Relaxed structures: Pm-3m SmRh(100) on P3121 GeO2(10-11)

3 cells of SmRh(100) on 1 of GeO2(10-11), with [011] along [1-210]; the film is strained by +0.5% and −3.8% in the plane and +1.7% along its normal. The learned potential PET-MAD placed the film on the substrate, for up to three pairs of terminations. DFT then relaxed up to 6 Å on each side of the interface, with the rest of the substrate held and the rest of the film rigid, and the same atoms of each slab alone.

The interface (18 Ge, 36 O, 12 Rh and 12 Sm atoms), relaxed in r2SCAN+rVV10:
78
Lattice="4.9275 0 0 -2.4637 7.081 0 0 0 46.08" pbc="T T F"
O 1.524 1.927 6.653
O -0.445 4.033 7.362
Ge 0.605 2.662 7.803
O 2.32 5.785 7.948
Ge -1.002 5.257 8.399
O -0.179 6.808 8.497
O -0.537 1.62 8.808
Ge 1.492 7.062 8.751
O 1.402 3.348 9.288
O -1.032 4.797 10.109
O 1.804 6.716 10.705
Ge 1.156 2.746 10.881
O 2.004 1.218 11.181
Ge 2.807 5.279 11.344
O -0.425 2.464 11.568
Ge 3.618 1 11.77
O 1.726 4.053 11.914
O -1.168 5.784 12.7
O 3.76 0.464 13.412
O 1.726 2.195 14.198
Ge -1.364 5.299 14.373
O -0.559 3.769 14.663
Ge 2.727 0.869 14.759
O 1.905 5.05 14.855
Ge 1.1 3.521 15.144
O -0.737 6.625 15.319
O 3.76 1.275 16.106
O 1.296 3.035 16.817
O -0.737 4.766 17.604
Ge 3.564 0.789 17.779
O 1.905 6.341 18.068
Ge 0.264 3.441 18.164
O 1.905 0.541 18.26
Ge -1.364 6.092 18.549
O 4.19 2.115 18.724
O 1.296 3.846 19.511
O -1.168 5.607 20.222
O 4.117 0.211 20.903
Ge 1.077 3.334 21.175
O 1.876 1.797 21.411
Ge 2.661 6 21.519
O -0.586 3.061 21.611
Ge 3.533 1.536 21.871
O 1.719 4.657 22.107
O -1.405 6.542 22.934
O 3.707 0.973 23.53
O 1.686 2.76 24.29
O -0.329 4.455 24.358
Ge -1.366 5.824 24.523
Ge 2.715 1.485 24.857
O 1.782 0.071 25.511
Ge 0.939 3.895 25.486
O 2.164 5.386 25.504
O 3.549 1.823 26.335
Sm 2.234 0.532 27.943
Sm 2.19 5.198 27.997
Sm -0.302 2.814 28.083
Rh -0.265 5.254 29.616
Rh 4.674 0.445 29.658
Rh 2.185 2.862 29.707
Sm 2.202 0.493 31.455
Sm -0.271 2.858 31.493
Sm 2.195 5.217 31.468
Rh 4.661 0.497 33.21
Rh 2.198 2.857 33.21
Rh -0.266 5.217 33.21
Sm 2.198 0.497 34.973
Sm -0.266 2.857 34.973
Sm 2.198 5.217 34.973
Rh 4.662 0.495 36.601
Rh 2.198 2.855 36.601
Rh -0.266 5.215 36.601
Sm 2.196 0.489 38.374
Sm -0.268 2.85 38.374
Sm 2.196 5.21 38.374
Rh 4.659 0.488 39.662
Rh 2.195 2.849 39.662
Rh -0.269 5.209 39.662

The strained slab of Pm-3m SmRh(100) alone (12 Rh and 12 Sm atoms), relaxed in r2SCAN+rVV10:
24
Lattice="4.9275 0 0 -2.4637 7.081 0 0 0 25.6" pbc="T T F"
Sm 2.184 0.502 6.914
Sm -0.28 2.863 6.914
Sm 2.184 5.224 6.915
Rh 4.644 0.504 8.47
Rh 2.179 2.864 8.469
Rh -0.283 5.224 8.47
Sm 2.177 0.505 10.334
Sm -0.286 2.865 10.334
Sm 2.178 5.225 10.334
Rh 4.642 0.505 12.068
Rh 2.178 2.865 12.068
Rh -0.286 5.226 12.068
Sm 2.178 0.505 13.832
Sm -0.286 2.865 13.832
Sm 2.178 5.226 13.832
Rh 4.642 0.503 15.459
Rh 2.178 2.864 15.459
Rh -0.285 5.224 15.459
Sm 2.177 0.498 17.232
Sm -0.287 2.858 17.232
Sm 2.177 5.219 17.232
Rh 4.639 0.497 18.52
Rh 2.175 2.857 18.52
Rh -0.288 5.218 18.52

The interface (18 Ge, 36 O, 12 Rh and 12 Sm atoms), relaxed in r2SCAN+rVV10:
78
Lattice="4.9275 0 0 -2.4637 7.081 0 0 0 46.08" pbc="T T F"
O 1.524 1.927 6.876
O -0.445 4.033 7.585
Ge 0.605 2.662 8.026
O 2.32 5.785 8.171
Ge -1.002 5.257 8.623
O -0.179 6.808 8.721
O -0.537 1.62 9.031
Ge 1.492 7.062 8.974
O 1.402 3.348 9.512
O -1.032 4.797 10.333
O 1.804 6.716 10.929
Ge 1.156 2.746 11.105
O 2.004 1.218 11.404
Ge 2.807 5.279 11.567
O -0.425 2.464 11.791
Ge 3.618 1 11.993
O 1.726 4.053 12.137
O -1.168 5.784 12.924
O 3.76 0.464 13.635
O 1.726 2.195 14.422
Ge -1.364 5.299 14.597
O -0.559 3.769 14.886
Ge 2.727 0.869 14.982
O 1.905 5.05 15.078
Ge 1.1 3.521 15.367
O -0.737 6.625 15.542
O 3.76 1.275 16.329
O 1.296 3.035 17.04
O -0.737 4.766 17.827
Ge 3.564 0.789 18.002
O 1.905 6.341 18.292
Ge 0.264 3.441 18.387
O 1.905 0.541 18.483
Ge -1.364 6.092 18.773
O 4.19 2.115 18.948
O 1.296 3.846 19.734
O -1.168 5.607 20.446
O 4.123 0.28 21.241
Ge 1.117 3.36 21.419
Ge 2.685 6.044 21.745
O 1.929 1.853 21.769
O -0.544 3.098 21.866
Ge 3.584 1.597 22.261
O 1.745 4.699 22.336
O -1.28 6.548 23.097
O 3.864 1.087 23.938
O -0.303 4.402 24.538
O 1.914 2.812 24.668
Ge -1.318 5.791 24.662
Ge 2.816 1.471 25.287
O 2.096 5.494 25.499
O 1.812 0.033 25.647
Ge 1.008 3.986 25.678
O 3.414 1.648 26.963
Rh 0.019 3.151 27.617
Rh 1.814 0.086 27.788
Rh 2.203 5.184 27.781
Sm 4.455 0.481 28.935
Sm 2.208 2.695 28.932
Sm -0.316 5.09 29.309
Rh 2.027 0.406 30.866
Rh -0.345 2.703 30.883
Rh 2.121 5.108 30.919
Sm 4.555 0.385 32.577
Sm 2.091 2.745 32.577
Sm -0.372 5.105 32.577
Rh 2.091 0.385 34.34
Rh -0.372 2.745 34.34
Rh 2.091 5.105 34.34
Sm 4.556 0.384 35.994
Sm 2.092 2.745 35.994
Sm -0.371 5.105 35.994
Rh 2.088 0.38 37.789
Rh -0.375 2.74 37.789
Rh 2.088 5.1 37.789
Sm 4.555 0.379 39.341
Sm 2.091 2.74 39.341
Sm -0.373 5.1 39.341

The strained slab of Pm-3m SmRh(100) alone (12 Rh and 12 Sm atoms), relaxed in r2SCAN+rVV10:
24
Lattice="4.9275 0 0 -2.4637 7.081 0 0 0 25.6" pbc="T T F"
Rh 2.094 0.38 6.947
Rh -0.371 2.741 6.947
Rh 2.094 5.101 6.947
Sm 4.557 0.38 8.268
Sm 2.093 2.741 8.269
Sm -0.37 5.101 8.268
Rh 2.093 0.381 10.089
Rh -0.371 2.741 10.089
Rh 2.093 5.102 10.089
Sm 4.556 0.382 11.761
Sm 2.093 2.742 11.761
Sm -0.371 5.103 11.761
Rh 2.093 0.382 13.525
Rh -0.371 2.742 13.525
Rh 2.093 5.103 13.525
Sm 4.557 0.382 15.179
Sm 2.094 2.742 15.179
Sm -0.37 5.102 15.179
Rh 2.09 0.377 16.974
Rh -0.374 2.738 16.974
Rh 2.09 5.098 16.974
Sm 4.556 0.377 18.526
Sm 2.092 2.737 18.526
Sm -0.372 5.098 18.526
